Relaxed structures from a DFT study of these cases:
- the reaction O-H* + MoO2Cl2 → O-MoOCl2(OH)* on amorphous MoO3 with 4.1 OH per nm² (a model of molybdenum's native oxide)
- the reaction O-H* + MoO2Cl2 → O-MoO2Cl* + HCl on amorphous MoO3 with 4.1 OH per nm² (a model of molybdenum's native oxide)
- MoO2Cl2 adsorbed on amorphous MoO3 with 4.1 OH per nm² (a model of molybdenum's native oxide)
- the reaction MoO2Cl2 → MoO2Cl* + Cl* on amorphous MoO3 with 4.1 OH per nm² (a model of molybdenum's native oxide)

They can include metastable forms and reference structures, such as a clean host or a free molecule. Learned potentials proposed many of the starting structures, and made any amorphous part.

A slab (Cl2H6Mo25O77), relaxed in r2SCAN+rVV10 with the first 43 atoms held:
110
Lattice="13 0 0 -6.5 11.2583 0 0 0 30" pbc="T T F"
O -2.15 4.494 6
O -0.95 9.185 7.228
O 8.567 1.091 7.396
Mo -2.117 4.834 7.626
O -1.539 6.527 7.747
O 6.435 5.624 7.984
O 9.152 5.327 8.115
O -0.499 4.086 8.322
O 10.257 3.019 8.43
O 5.812 8.746 8.506
O 2.169 2.164 8.592
O 3.189 4.625 8.637
Mo -1.074 8.255 8.609
O 0.763 7.199 8.722
Mo 8.962 1.84 8.828
O 2.924 8.847 8.979
O 7.749 3.328 9.081
Mo 7.602 5.463 9.164
O -2.623 8.65 9.317
O 4.824 2.537 9.488
Mo 2.947 3.269 9.6
O 0.022 9.267 9.84
O 9.829 0.616 9.915
O -0.38 1.605 9.936
O 7.693 7.056 9.885
Mo 1.635 8.255 9.87
Mo -0.29 3.282 9.985
O -5.095 9.765 10.029
O 7.378 1.193 10.089
Mo 6.277 8.704 10.109
O -2.503 11.09 10.23
Mo 6.331 2.698 10.397
O 1.331 3.843 10.587
O 6.424 4.612 10.554
O -1.199 6.78 10.633
O 5.244 7.024 10.683
O 5.21 9.742 10.908
Mo -3.538 9.984 10.949
O 9.081 5.018 10.977
O -1.529 3.874 11.064
O 2.178 7.141 11.236
O 3.85 4.557 11.278
O 2.118 9.838 11.312
O 3.063 2.062 11.462
Mo 9.023 0.243 11.619
O 9.15 2.431 11.664
Mo 4.9 5.76 11.894
O -2.691 8.593 11.964
O 6.006 2.472 12.061
Mo 9.696 4.031 12.254
Mo -1.519 7.216 12.267
O -4.056 10.906 12.349
O 7.032 8.297 12.425
O 10.311 0.162 12.739
O 7.589 0.575 12.818
O 0.168 7.644 12.804
O -2.156 5.719 12.916
O 0.901 2.056 13.022
O 6.082 5.087 13.061
O 3.841 6.613 13.107
Mo 2.824 1.718 13.157
Mo 1.857 6.703 13.166
O 1.338 5.113 13.276
O 11.177 3.133 13.492
O 4.634 0.824 13.579
O 8.621 4.32 13.597
O 3.345 3.141 13.879
Mo 6.353 1.284 14.004
Mo 6.857 8.497 14.141
Mo -0.432 2.354 14.245
O 5.369 9.565 14.154
O -1.987 7.926 14.413
O 2.612 9.657 14.442
O 7.35 6.697 14.566
H -2.189 10.713 14.639
O 6.574 2.941 14.662
H 2.293 8.714 14.749
O -4.788 9.402 14.651
O 1.913 7.335 14.778
O 2.218 0.768 14.906
O 12.038 0.784 14.895
Mo 6.898 4.922 14.893
Mo 3.977 10.708 14.967
O 9.461 0.962 15.203
O 6.613 0.304 15.334
O 0.162 3.325 15.505
O -2.38 10.367 15.534
H 9.771 1.787 15.695
O 5.486 5.181 15.761
H -0.7 4.797 15.95
Mo -2.294 8.396 16.061
O 8.131 4.715 16.223
O -1.422 5.426 16.169
O 6.187 8.191 16.249
O 10.28 3.027 16.417
H 5.697 7.365 16.378
Mo -4.178 10.965 16.381
O -3.421 6.852 16.631
O 4.3 10.21 16.555
Mo 9.998 4.675 16.832
O -0.853 8.321 16.894
O -6 10.547 16.877
H 8.804 7.169 17.117
O -3.636 9.317 17.146
O 2.75 0.795 17.568
Mo 6.036 9.372 17.941
Cl 4.358 7.841 18.4
O 9.987 4.723 18.507
O 7.244 8.673 18.84
Cl 5.234 10.922 19.371

A slab (ClH5Mo25O77), relaxed in r2SCAN+rVV10 with the first 43 atoms held:
108
Lattice="13 0 0 -6.5 11.2583 0 0 0 30" pbc="T T F"
O -2.151 4.494 6
O -0.95 9.185 7.229
O 8.567 1.091 7.396
Mo -2.117 4.834 7.626
O -1.539 6.527 7.747
O 6.435 5.624 7.984
O 9.152 5.327 8.115
O -0.499 4.087 8.322
O 10.257 3.019 8.43
O 5.813 8.746 8.506
O 2.169 2.164 8.592
O 3.189 4.625 8.637
Mo -1.074 8.255 8.609
O 0.763 7.199 8.722
Mo 8.963 1.84 8.828
O 2.924 8.847 8.979
O 7.749 3.328 9.081
Mo 7.602 5.463 9.164
O -2.623 8.65 9.317
O 4.824 2.537 9.488
Mo 2.947 3.269 9.6
O 0.022 9.267 9.84
O 9.829 0.616 9.915
O -0.38 1.605 9.937
O 7.693 7.056 9.885
Mo 1.635 8.255 9.87
Mo -0.291 3.282 9.985
O -5.095 9.765 10.029
O 7.378 1.193 10.089
Mo 6.277 8.704 10.109
O -2.503 11.09 10.23
Mo 6.331 2.698 10.397
O 1.331 3.843 10.587
O 6.424 4.612 10.554
O -1.199 6.78 10.633
O 5.244 7.024 10.683
O 5.21 9.742 10.908
Mo -3.538 9.984 10.949
O 9.081 5.018 10.977
O -1.529 3.874 11.064
O 2.178 7.141 11.236
O 3.85 4.557 11.278
O 2.118 9.838 11.312
O 3.035 2.048 11.462
Mo 9.023 0.253 11.623
O 9.051 2.451 11.696
Mo 4.898 5.77 11.887
O -2.707 8.589 11.986
O 5.968 2.444 12.055
Mo 9.659 4.034 12.284
Mo -1.504 7.229 12.257
O 7.135 8.28 12.366
O -4.089 10.895 12.35
O 10.316 0.2 12.675
O 7.534 0.511 12.846
O 0.159 7.762 12.755
O -2.127 5.74 12.946
Mo 2.76 1.681 13.143
O 0.864 2.023 13.072
O 6.135 5.147 13.073
O 3.918 6.687 13.078
Mo 1.961 7.126 13.221
O 11.081 3.049 13.446
O 4.578 0.7 13.592
O 8.606 4.399 13.624
O 3.352 3.064 13.892
O 1.493 5.668 13.913
Mo 6.284 1.172 13.981
Mo 7.107 8.391 14.099
Mo -0.537 2.297 14.264
O -1.838 7.943 14.449
O 2.224 8.298 14.44
O 6.519 2.871 14.623
O -4.426 9.089 14.739
O 5.729 9.345 14.658
O 7.142 6.734 14.848
O 2.23 0.712 14.926
Mo 6.67 4.754 14.902
H -2.16 10.625 14.942
O 12.028 0.796 15.022
H 2.882 9.624 15.13
O 6.587 0.25 15.346
O 0.028 3.37 15.466
O 3.365 10.418 15.488
O 5.222 4.98 15.687
O -2.379 10.278 15.83
H 8.598 6.727 15.88
Mo -2.403 8.268 16.04
O 9.97 2.93 16.216
O 7.874 4.67 16.246
O -3.524 6.663 16.32
Mo 4.969 10.371 16.353
Mo -4.287 10.991 16.421
O -6.005 10.58 16.655
O -1.454 5.084 16.842
Mo 9.751 4.47 16.889
O -1.112 7.951 17.041
Cl 2.163 4.581 17.112
O 4.875 8.926 17.186
O -3.761 9.193 17.36
O 2.578 0.815 17.64
O 11.234 0.362 17.652
Mo 0.006 4.231 17.707
H 11.71 1.222 17.794
H -4.444 8.711 17.839
O -0.349 2.595 18.043
O 9.475 4.229 18.525
O -0.036 4.981 19.203

A slab (ClH5Mo25O77), relaxed in r2SCAN+rVV10 with the first 43 atoms held:
108
Lattice="13 0 0 -6.5 11.2583 0 0 0 30" pbc="T T F"
O -2.15 4.494 6
O -0.95 9.185 7.229
O 8.567 1.091 7.396
Mo -2.117 4.834 7.626
O -1.539 6.527 7.747
O 6.435 5.624 7.984
O 9.152 5.327 8.115
O -0.499 4.086 8.322
O 10.257 3.019 8.43
O 5.812 8.746 8.506
O 2.169 2.164 8.592
O 3.189 4.625 8.637
Mo -1.074 8.255 8.609
O 0.763 7.199 8.722
Mo 8.962 1.84 8.828
O 2.924 8.847 8.979
O 7.749 3.328 9.081
Mo 7.602 5.463 9.164
O -2.623 8.65 9.317
O 4.824 2.537 9.488
Mo 2.947 3.269 9.6
O 0.022 9.267 9.84
O 9.829 0.616 9.915
O -0.38 1.605 9.937
O 7.693 7.056 9.885
Mo 1.635 8.255 9.87
Mo -0.29 3.282 9.985
O -5.095 9.765 10.029
O 7.378 1.193 10.089
Mo 6.277 8.704 10.109
O -2.503 11.09 10.23
Mo 6.331 2.698 10.397
O 1.331 3.843 10.587
O 6.424 4.612 10.554
O -1.199 6.78 10.633
O 5.244 7.024 10.683
O 5.21 9.742 10.908
Mo -3.538 9.984 10.949
O 9.081 5.018 10.977
O -1.529 3.874 11.064
O 2.178 7.141 11.236
O 3.85 4.557 11.278
O 2.118 9.838 11.312
O 3.032 2.05 11.454
Mo 9.026 0.25 11.622
O 9.082 2.45 11.705
Mo 4.906 5.763 11.887
O -2.705 8.595 11.982
O 5.97 2.443 12.055
Mo 9.674 4.04 12.278
Mo -1.503 7.238 12.256
O 7.134 8.264 12.35
O -4.09 10.901 12.345
O 10.325 0.198 12.663
O 7.537 0.512 12.845
O 0.161 7.755 12.763
O -2.138 5.758 12.947
O 0.857 2.058 13.045
Mo 2.757 1.694 13.138
O 6.125 5.134 13.091
O 3.903 6.658 13.079
Mo 1.935 7.026 13.209
O 11.106 3.121 13.512
O 4.569 0.71 13.596
O 8.608 4.392 13.612
O 1.426 5.515 13.744
O 3.36 3.077 13.876
Mo 6.282 1.162 13.982
Mo 7.096 8.37 14.086
Mo -0.521 2.291 14.267
O -1.862 7.994 14.45
O 2.163 8.076 14.543
O 6.551 2.853 14.622
O 5.691 9.265 14.642
O -4.472 9.129 14.73
O 7.192 6.709 14.84
O 2.178 0.746 14.9
O 11.958 0.756 14.909
Mo 6.738 4.739 14.902
H -2.226 10.69 14.939
H 2.854 9.428 15.066
O 6.579 0.23 15.341
O 3.323 10.269 15.333
O 0.071 3.244 15.553
O 5.318 4.957 15.739
O -2.448 10.341 15.826
H 8.579 6.768 15.888
Mo -2.443 8.333 16.035
O 7.989 4.627 16.214
O -3.544 6.731 16.336
Mo 4.873 10.408 16.279
Mo -4.375 11.034 16.408
O 10.067 2.87 16.533
O -1.432 5.16 16.588
O -6.108 10.664 16.613
Cl 2.299 4.85 16.784
Mo 9.844 4.534 16.908
O -1.154 8.047 17.047
H 10.627 1.395 17.136
O 4.868 9.058 17.26
O -3.837 9.253 17.344
O 10.897 0.482 17.426
Mo 0.173 4.634 17.547
O 2.484 0.865 17.619
H -4.5 8.763 17.841
O -0.051 3.158 18.318
O 9.644 4.604 18.566
O 0.146 5.76 18.789

A slab (Cl2H6Mo25O77), relaxed in r2SCAN+rVV10 with the first 43 atoms held:
110
Lattice="13 0 0 -6.5 11.2583 0 0 0 30" pbc="T T F"
O -2.15 4.494 6
O -0.95 9.185 7.228
O 8.567 1.091 7.396
Mo -2.117 4.834 7.626
O -1.539 6.527 7.747
O 6.435 5.624 7.984
O 9.152 5.327 8.115
O -0.499 4.086 8.322
O 10.257 3.019 8.43
O 5.812 8.746 8.506
O 2.169 2.164 8.592
O 3.189 4.625 8.637
Mo -1.074 8.255 8.609
O 0.763 7.199 8.722
Mo 8.962 1.84 8.828
O 2.924 8.847 8.979
O 7.749 3.328 9.081
Mo 7.602 5.463 9.164
O -2.623 8.65 9.317
O 4.824 2.537 9.488
Mo 2.947 3.269 9.6
O 0.022 9.267 9.84
O 9.829 0.616 9.915
O -0.38 1.605 9.936
O 7.693 7.056 9.885
Mo 1.635 8.255 9.87
Mo -0.29 3.282 9.985
O -5.095 9.765 10.029
O 7.378 1.193 10.089
Mo 6.277 8.704 10.109
O -2.503 11.09 10.23
Mo 6.331 2.698 10.397
O 1.331 3.843 10.587
O 6.424 4.612 10.554
O -1.199 6.78 10.633
O 5.244 7.024 10.683
O 5.21 9.742 10.908
Mo -3.538 9.984 10.949
O 9.081 5.018 10.977
O -1.529 3.874 11.064
O 2.178 7.141 11.236
O 3.85 4.557 11.278
O 2.118 9.838 11.312
O 3.054 2.051 11.443
Mo 9.038 0.247 11.625
O 9.086 2.45 11.711
Mo 4.907 5.76 11.884
O -2.713 8.582 11.977
O 5.981 2.444 12.057
Mo 9.684 4.043 12.275
Mo -1.511 7.225 12.26
O -4.074 10.906 12.345
O 7.062 8.326 12.417
O 10.328 0.18 12.679
O 7.555 0.508 12.846
O 0.146 7.751 12.784
O -2.11 5.716 12.923
O 0.899 2.097 13.029
Mo 2.808 1.709 13.137
O 6.117 5.054 13.065
O 3.932 6.669 13.076
Mo 1.971 7.144 13.218
O 11.124 3.059 13.473
O 4.6 0.728 13.59
O 8.65 4.395 13.64
O 3.399 3.108 13.854
Mo 6.318 1.174 13.989
O 1.522 5.716 13.986
Mo -0.486 2.28 14.233
Mo 7.038 8.386 14.161
O 2.28 8.366 14.367
O -1.964 7.926 14.451
O 6.642 2.853 14.619
O 7.1 6.66 14.783
O -4.527 9.148 14.803
O 5.648 9.24 14.778
O 12.042 0.711 14.882
O 2.22 0.775 14.871
Mo 6.729 4.772 14.868
H -2.202 10.673 14.866
H 2.997 9.639 15.089
O 6.604 0.24 15.349
O 0.019 3.281 15.517
O 3.336 10.442 15.565
O 5.292 4.869 15.696
H -0.896 4.694 15.848
O -2.413 10.345 15.763
O -1.671 5.304 15.959
Mo -2.462 8.353 16.046
O 7.977 4.656 16.274
O 10.129 2.898 16.442
Mo 4.938 10.676 16.41
Mo -4.297 11.084 16.405
O -3.61 6.808 16.514
O -6.037 10.8 16.668
Mo 9.801 4.64 16.762
H 8.465 7.026 16.78
H 10.463 2.056 16.929
O -1.118 8.117 16.996
O 11.029 0.761 17.393
Cl 3.518 6.947 17.386
O -3.798 9.33 17.362
O 7.072 7.738 17.535
O 4.975 9.316 17.508
O 2.648 0.932 17.572
H -4.599 8.835 17.652
Mo 5.552 7.453 18.344
O 9.909 4.779 18.416
Cl 5.9 5.277 18.91
O 5.546 8.166 19.853
